Relaxed structures: P63/mmc Co(10-10) on I4/mmm Gd2BiO2(001)

3 cells of Co(10-10) on 2 of Gd2BiO2(001), with [0001] along [010]; the film is strained by +4.9% and −3.0% in the plane and −1.1% along its normal. The learned potential PET-MAD placed the film on the substrate, for up to three pairs of terminations. DFT then relaxed up to 6 Å on each side of the interface, with the rest of the substrate held and the rest of the film rigid, and the same atoms of each slab alone.

The interface (Bi4Co36Gd8O8), relaxed in r2SCAN+rVV10:
56
Lattice="3.8821 0 0 0 7.7642 0 0 0 38.4" pbc="T T F"
Bi 3.873 0 6.861
Bi 3.873 3.882 6.861
Gd 1.93 1.942 9.324
Gd 1.93 5.824 9.324
O 1.932 0.001 10.428
O 3.873 1.943 10.428
O 1.932 3.883 10.428
O 3.873 5.825 10.428
Gd 3.871 0.003 11.507
Gd 3.871 3.885 11.507
Bi 1.941 1.941 13.707
Bi 1.941 5.823 13.707
Gd 0 0.009 15.886
Gd 0 3.901 15.894
O 1.941 0.013 17.014
O 3.882 1.954 17.013
O 1.941 3.897 17.028
O 3.882 5.838 17.022
Gd 1.94 1.95 18.111
Gd 1.94 5.843 18.129
Co 3.881 0.798 20.521
Co 3.881 3.416 20.494
Co 3.881 5.997 20.621
Co 1.94 4.656 20.941
Co 1.94 7.317 20.898
Co 1.94 2.123 21.037
Co 3.881 2.113 22.524
Co 3.881 4.67 22.547
Co 3.881 7.308 22.554
Co 1.94 0.802 23.093
Co 1.94 3.412 23.101
Co 1.94 5.994 23.069
Co 3.881 0.82 24.622
Co 3.881 3.399 24.623
Co 3.881 5.99 24.613
Co 1.94 2.108 25.207
Co 1.94 4.7 25.2
Co 1.94 7.283 25.196
Co 3.881 2.108 26.662
Co 3.881 4.697 26.662
Co 3.881 7.285 26.662
Co 1.94 0.814 27.367
Co 1.94 3.403 27.367
Co 1.94 5.991 27.367
Co 3.881 0.815 28.776
Co 3.881 3.403 28.776
Co 3.881 5.991 28.776
Co 1.94 2.108 29.48
Co 1.94 4.697 29.48
Co 1.94 7.285 29.48
Co 3.881 2.108 30.889
Co 3.881 4.697 30.889
Co 3.881 7.285 30.889
Co 1.94 0.814 31.593
Co 1.94 3.403 31.593
Co 1.94 5.991 31.593

The strained slab of P63/mmc Co(10-10) alone (Co36), relaxed in r2SCAN+rVV10:
36
Lattice="3.8821 0 0 0 7.7642 0 0 0 25.6" pbc="T T F"
Co 3.881 0.813 7.332
Co 3.881 3.401 7.332
Co 3.881 5.989 7.332
Co 1.94 2.107 7.828
Co 1.94 4.695 7.828
Co 1.94 7.283 7.828
Co 3.881 2.107 9.343
Co 3.881 4.695 9.343
Co 3.881 7.283 9.343
Co 1.94 0.813 9.93
Co 1.94 3.401 9.93
Co 1.94 5.989 9.93
Co 3.881 0.813 11.448
Co 3.881 3.401 11.448
Co 3.881 5.989 11.448
Co 1.94 2.107 12.049
Co 1.94 4.695 12.049
Co 1.94 7.283 12.049
Co 3.881 2.107 13.504
Co 3.881 4.695 13.504
Co 3.881 7.283 13.504
Co 1.94 0.813 14.209
Co 1.94 3.401 14.209
Co 1.94 5.989 14.209
Co 3.881 0.813 15.618
Co 3.881 3.401 15.618
Co 3.881 5.989 15.618
Co 1.94 2.107 16.322
Co 1.94 4.695 16.322
Co 1.94 7.283 16.322
Co 3.881 2.107 17.731
Co 3.881 4.695 17.731
Co 3.881 7.283 17.731
Co 1.94 0.813 18.435
Co 1.94 3.401 18.435
Co 1.94 5.989 18.435

The interface (Bi4Co36Gd8O8), relaxed in r2SCAN+rVV10:
56
Lattice="3.8821 0 0 0 7.7642 0 0 0 38.4" pbc="T T F"
Gd 1.939 1.944 7.404
Gd 1.939 5.826 7.404
O 1.94 0.002 8.358
O 3.88 1.944 8.356
O 1.94 3.884 8.358
O 3.88 5.827 8.356
Gd 3.878 0.002 9.579
Gd 3.878 3.884 9.579
Bi 1.941 1.941 11.629
Bi 1.941 5.823 11.629
Gd 0.004 3.901 13.691
Gd 0.004 7.755 13.691
O 0.004 1.946 14.826
O 1.945 3.898 14.863
O 0.004 5.828 14.882
O 1.945 7.758 14.863
Gd 1.945 1.946 15.913
Gd 1.945 5.828 15.969
Bi 0.007 0.057 18.049
Bi 0.007 3.841 18.048
Co 1.952 1.958 19.712
Co 1.95 4.559 19.812
Co 1.95 7.119 19.814
Co 0.01 5.839 20.423
Co 0.01 0.7 20.58
Co 0.01 3.216 20.581
Co 1.951 0.675 21.92
Co 1.951 3.241 21.919
Co 1.951 5.84 21.922
Co 0.011 1.958 22.619
Co 0.01 4.564 22.559
Co 0.01 7.116 22.558
Co 1.952 1.958 24.046
Co 1.952 4.547 24.028
Co 1.952 7.134 24.028
Co 0.011 0.649 24.685
Co 0.011 3.267 24.685
Co 0.011 5.841 24.685
Co 1.952 0.664 26.113
Co 1.952 3.252 26.113
Co 1.952 5.84 26.113
Co 0.011 1.958 26.817
Co 0.011 4.546 26.817
Co 0.011 7.134 26.817
Co 1.952 1.958 28.226
Co 1.952 4.546 28.226
Co 1.952 7.134 28.226
Co 0.011 0.664 28.93
Co 0.011 3.252 28.93
Co 0.011 5.84 28.93
Co 1.952 0.664 30.339
Co 1.952 3.252 30.339
Co 1.952 5.84 30.339
Co 0.011 1.958 31.044
Co 0.011 4.546 31.044
Co 0.011 7.134 31.044
